Relaxed structures: P63/m LaBr3(10-10) on P6322 BaAl2O4(0001)

2 cells of LaBr3(10-10) on 3 of BaAl2O4(0001), with [0001] along [1-100]; the film is strained by −0.6% and −2.5% in the plane and +1.6% along its normal. The learned potential PET-MAD placed the film on the substrate, for up to three pairs of terminations. DFT then relaxed up to 6 Å on each side of the interface, with the rest of the substrate held and the rest of the film rigid, and the same atoms of each slab alone.

The interface (30 Al, 15 Ba, 36 Br, 12 La and 60 O atoms), relaxed in r2SCAN+rVV10:
153
Lattice="0 8.9779 0 -7.7751 -4.489 0 0 0 56" pbc="T T F"
Al -5.19 -2.994 7.136
Al -2.599 1.495 7.136
Al -0.007 5.984 7.136
O -6.856 -2.897 7.347
O -4.264 1.592 7.347
O -1.673 6.081 7.347
O -4.275 -1.601 7.366
O -7.033 0.004 7.354
O -1.85 0.004 7.354
O -6.867 2.888 7.366
O -1.684 2.888 7.366
O -4.442 4.493 7.354
Al -2.597 -1.498 7.787
Al -5.188 2.991 7.787
Al -0.005 2.991 7.787
O -7.771 -1.499 9.536
Ba -5.188 -0.001 9.52
Ba -0.004 -0.001 9.52
O -5.179 2.99 9.536
Ba -2.596 4.488 9.52
O -2.587 7.479 9.536
Al -2.592 -1.496 11.275
Al -5.183 2.993 11.275
Al 0 2.993 11.275
O -6.095 -1.579 11.752
O -3.361 0 11.752
O -6.095 1.579 11.752
O -0.911 1.579 11.752
O -3.503 2.91 11.752
O -5.952 4.489 11.752
O -0.769 4.489 11.752
O -3.503 6.068 11.752
O -0.911 7.399 11.752
Al -5.183 -2.993 12.23
Al -2.592 1.496 12.23
Al 0 5.985 12.23
O -5.183 -2.993 13.969
Ba -5.183 0 13.969
Ba 0 0 13.969
O -2.592 1.496 13.969
Ba -2.592 4.489 13.969
O 0 5.985 13.969
Al -5.183 -2.993 15.708
Al -2.592 1.496 15.708
Al 0 5.985 15.708
O -6.864 -2.91 16.186
O -4.272 -1.579 16.186
O -7.006 0 16.186
O -1.823 0 16.186
O -4.272 1.579 16.186
O -6.864 2.91 16.186
O -1.68 2.91 16.186
O -4.415 4.489 16.186
O -1.68 6.068 16.186
Al -2.592 -1.496 16.663
Al -5.183 2.993 16.663
Al 0 2.993 16.663
O -2.592 -1.496 18.402
Ba -5.183 0 18.402
Ba 0 0 18.402
O -5.183 2.993 18.402
O 0 2.993 18.402
Ba -2.592 4.489 18.402
Al -2.592 -1.496 20.142
Al -5.183 2.993 20.142
Al 0 2.993 20.142
O -6.095 -1.579 20.619
O -3.361 0 20.619
O -6.095 1.579 20.619
O -0.911 1.579 20.619
O -3.503 2.91 20.619
O -5.952 4.489 20.619
O -0.769 4.489 20.619
O -3.503 6.068 20.619
O -0.911 7.399 20.619
Al -5.183 -2.993 21.097
Al -2.592 1.496 21.097
Al 0 5.985 21.097
Ba -7.769 -4.483 22.733
O -5.532 -3.063 22.798
Ba -5.159 0.057 22.8
Ba -2.483 4.519 22.847
O -2.413 1.572 22.859
O -0.039 5.861 22.851
O -3.888 -1.624 24.283
Al -5.069 -2.906 24.457
Al -7.665 1.522 24.596
Al -2.392 1.532 24.624
O -6.666 2.962 24.765
O -4.274 4.55 24.876
O -4.103 1.604 24.989
O -1.692 0.013 25.162
O -6.843 0.119 25.257
O -1.466 2.886 25.278
O -1.485 6.138 25.256
O -6.528 -2.673 25.405
Al -5.022 3.035 25.386
Al -2.593 -1.489 25.451
Al -7.6 -1.347 25.854
Ba -7.41 4.391 26.91
O -3.377 -1.687 26.992
O -5.114 3.126 27.12
Ba -4.888 0.316 27.227
Ba -3.022 4.772 27.224
O -7.537 -1.294 27.687
Br -0.468 6.149 28.711
Br -1.743 0.85 29.088
La -0.013 3.219 29.788
Br -5.825 5.376 29.898
Br -5.435 0.964 30.532
Br -2.954 3.545 30.928
La -7.683 3.26 31.086
Br -2.917 -1.481 31.167
Br -0.688 1.175 32.586
Br -0.486 5.332 32.67
La -3.672 0.902 33.098
Br -5.609 -1.388 33.333
La -3.494 5.45 33.255
Br -5.674 3.285 33.374
Br -2.284 -1.282 34.864
Br -2.284 3.207 34.864
Br -4.794 0.956 36.059
Br -4.794 5.445 36.059
Br -1.476 0.964 37.563
Br -1.476 5.454 37.563
La -3.546 -1.285 37.777
La -3.546 3.204 37.777
Br -6.612 -1.287 38.181
Br -6.612 3.202 38.181
Br -4.359 0.959 39.756
Br -4.359 5.448 39.756
La -7.423 -3.53 40.165
La -7.423 0.959 40.165
Br -1.72 3.201 40.381
Br -1.72 7.69 40.381
Br -6.172 -1.282 41.882
Br -6.172 3.207 41.882
Br -0.907 0.956 43.076
Br -0.907 5.445 43.076
Br -5.367 0.957 44.572
Br -5.367 5.446 44.572
La -7.444 -1.289 44.787
La -7.444 3.2 44.787
Br -2.737 -1.289 45.138
Br -2.737 3.2 45.138
Br -0.489 0.957 46.755
Br -0.489 5.446 46.755
La -3.508 0.958 47.12
La -3.508 5.446 47.12
Br -5.651 -1.289 47.397
Br -5.651 3.2 47.397
Br -2.561 -1.286 48.917
Br -2.561 3.203 48.917

The strained slab of P63/m LaBr3(10-10) alone (36 Br and 12 La atoms), relaxed in r2SCAN+rVV10:
48
Lattice="0 8.9779 0 -7.7751 -4.489 0 0 0 33.6" pbc="T T F"
Br -0.604 0.909 6.858
Br -0.603 5.398 6.856
Br -5.292 0.907 8.376
Br -5.292 5.396 8.377
La -7.437 -1.337 8.652
La -7.436 3.154 8.652
Br -2.679 -1.334 9.01
Br -2.681 3.158 9.01
Br -0.438 0.911 10.63
Br -0.437 5.399 10.629
La -3.506 0.912 10.98
La -3.505 5.402 10.981
Br -5.579 -1.335 11.198
Br -5.578 3.155 11.197
Br -2.265 3.157 12.691
Br -2.265 7.646 12.691
Br -4.775 0.906 13.886
Br -4.775 5.395 13.886
Br -1.457 0.914 15.39
Br -1.457 5.403 15.39
La -3.527 -1.335 15.604
La -3.527 3.154 15.604
Br -6.593 -1.337 16.008
Br -6.593 3.152 16.008
Br -4.341 0.909 17.583
Br -4.341 5.398 17.583
La -7.404 -3.58 17.991
La -7.404 0.909 17.991
Br -1.701 3.151 18.208
Br -1.701 7.64 18.208
Br -6.153 -1.332 19.709
Br -6.153 3.157 19.709
Br -0.888 0.906 20.903
Br -0.888 5.395 20.903
Br -5.349 0.907 22.399
Br -5.349 5.396 22.399
La -7.425 -1.339 22.614
La -7.425 3.15 22.614
Br -2.718 -1.339 22.965
Br -2.718 3.15 22.965
Br -0.47 0.907 24.582
Br -0.47 5.396 24.582
La -3.489 0.907 24.947
La -3.489 5.396 24.947
Br -5.632 -1.339 25.224
Br -5.632 3.15 25.224
Br -2.542 -1.336 26.744
Br -2.542 3.153 26.744

The interface (30 Al, 15 Ba, 36 Br, 12 La and 60 O atoms), relaxed in r2SCAN+rVV10:
153
Lattice="0 8.9779 0 -7.7751 -4.489 0 0 0 56" pbc="T T F"
O -7.767 1.495 6.974
O -2.584 1.495 6.974
O -5.176 5.984 6.974
Ba -5.188 -0.001 7.234
Ba -0.005 -0.001 7.234
Ba -2.596 4.488 7.234
Al -5.183 -2.992 8.704
Al -2.592 1.497 8.704
Al 0 5.986 8.704
O -6.861 -2.911 9.28
O -4.279 -1.579 9.286
O -7.008 0.008 9.289
O -1.825 0.008 9.289
O -4.269 1.578 9.28
O -6.871 2.909 9.286
O -1.687 2.909 9.286
O -4.417 4.497 9.289
O -1.678 6.066 9.28
Al -2.593 -1.496 9.764
Al -5.184 2.993 9.764
Al -0.001 2.993 9.764
Ba -5.184 0.001 11.504
Ba -0.001 0.001 11.504
O -5.183 2.989 11.504
O 0 2.989 11.504
Ba -2.592 4.49 11.504
O -2.591 7.478 11.504
Al -2.592 -1.496 13.245
Al -5.183 2.993 13.245
Al 0 2.993 13.245
O -6.095 -1.579 13.722
O -3.361 0 13.722
O -6.095 1.579 13.722
O -0.911 1.579 13.722
O -3.503 2.91 13.722
O -5.952 4.489 13.722
O -0.769 4.489 13.722
O -3.503 6.068 13.722
O -0.911 7.399 13.722
Al -5.183 -2.993 14.2
Al -2.592 1.496 14.2
Al 0 5.985 14.2
O -5.183 -2.993 15.939
Ba -5.183 0 15.939
Ba 0 0 15.939
O -2.592 1.496 15.939
Ba -2.592 4.489 15.939
O 0 5.985 15.939
Al -5.183 -2.993 17.678
Al -2.592 1.496 17.678
Al 0 5.985 17.678
O -6.864 -2.91 18.156
O -4.272 -1.579 18.156
O -7.006 0 18.156
O -1.823 0 18.156
O -4.272 1.579 18.156
O -6.864 2.91 18.156
O -1.68 2.91 18.156
O -4.415 4.489 18.156
O -1.68 6.068 18.156
Al -2.592 -1.496 18.633
Al -5.183 2.993 18.633
Al 0 2.993 18.633
O -2.592 -1.496 20.372
Ba -5.183 0 20.372
Ba 0 0 20.372
O -5.183 2.993 20.372
O 0 2.993 20.372
Ba -2.592 4.489 20.372
Al -2.592 -1.496 22.112
Al -5.183 2.993 22.112
Al 0 2.993 22.112
O -6.095 -1.579 22.589
O -3.361 0 22.589
O -6.095 1.579 22.589
O -0.911 1.579 22.589
O -3.503 2.91 22.589
O -5.952 4.489 22.589
O -0.769 4.489 22.589
O -3.503 6.068 22.589
O -0.911 7.399 22.589
Al -5.187 -2.991 23.038
Al -2.571 1.476 23.131
Al -0.006 5.987 23.083
Ba -5.257 0.146 24.674
Ba -7.699 4.529 24.7
O -7.719 1.503 24.839
O -5.274 5.869 24.756
O -2.367 1.142 24.894
Ba -2.644 4.73 24.894
O -4.358 2.062 26.375
Al -5.277 -2.754 26.451
O -4.306 -1.301 26.525
Al -2.683 1.663 26.545
Al -7.771 1.763 26.596
O -1.681 6.631 26.816
O -6.928 -2.571 26.919
O -1.737 3.069 26.892
O -6.856 3.197 26.965
O -4.443 4.856 27.097
Al -5.177 3.323 27.177
Al -2.823 -1.232 27.328
O -7.22 0.306 27.335
Al -0.106 3.243 27.362
O -2.427 0.404 27.894
Br -3.943 -1.969 29.412
Br -4.14 2.88 29.446
Br -0.525 2.85 30.093
La -2.538 0.519 30.284
Br -0.472 7.163 30.449
La -2.564 4.986 31.088
Br -5.623 0.415 31.35
Br -5.65 5.056 31.416
Br -3.299 2.652 32.816
Br -3.232 -1.685 32.895
La -6.389 2.741 33.245
La -6.271 -1.751 33.385
Br -0.636 0.559 33.357
Br -0.665 4.923 33.499
Br -5.075 0.493 35.019
Br -5.075 4.982 35.019
Br -7.585 -1.758 36.214
Br -7.585 2.731 36.214
Br -4.267 -1.75 37.718
Br -4.267 2.739 37.718
La -6.337 0.49 37.932
La -6.337 4.979 37.932
Br -1.628 0.488 38.336
Br -1.628 4.977 38.336
Br -7.15 -1.755 39.911
Br -7.15 2.734 39.911
La -2.438 2.734 40.319
La -2.438 7.223 40.319
Br -4.511 0.487 40.536
Br -4.511 4.976 40.536
Br -1.188 0.493 42.037
Br -1.188 4.982 42.037
Br -3.697 -1.758 43.231
Br -3.697 2.731 43.231
Br -0.383 2.732 44.727
Br -0.383 7.221 44.727
La -2.46 0.486 44.942
La -2.46 4.975 44.942
Br -5.528 0.486 45.293
Br -5.528 4.975 45.293
Br -3.279 -1.757 46.91
Br -3.279 2.732 46.91
La -6.299 -1.756 47.274
La -6.299 2.732 47.274
Br -0.667 0.486 47.552
Br -0.667 4.975 47.552
Br -5.351 0.489 49.072
Br -5.351 4.978 49.072
